Relaxed structures from a DFT study of gaseous SiH4; name: silane

They can include metastable forms and fragments. An ion may have rearranged or come apart. Learned potentials proposed many of the starting structures.

The cation of SiH4 (4 H and 1 Si atoms, charge +1, doublet), relaxed in ωB97X-D3(BJ):
5
pbc="F F F"
Si -0.546 -0.491 0.114
H -0.17 -0.982 -1.227
H -1.381 0.715 0.278
H 1.09 0.136 0.725
H 1.007 0.622 0.11
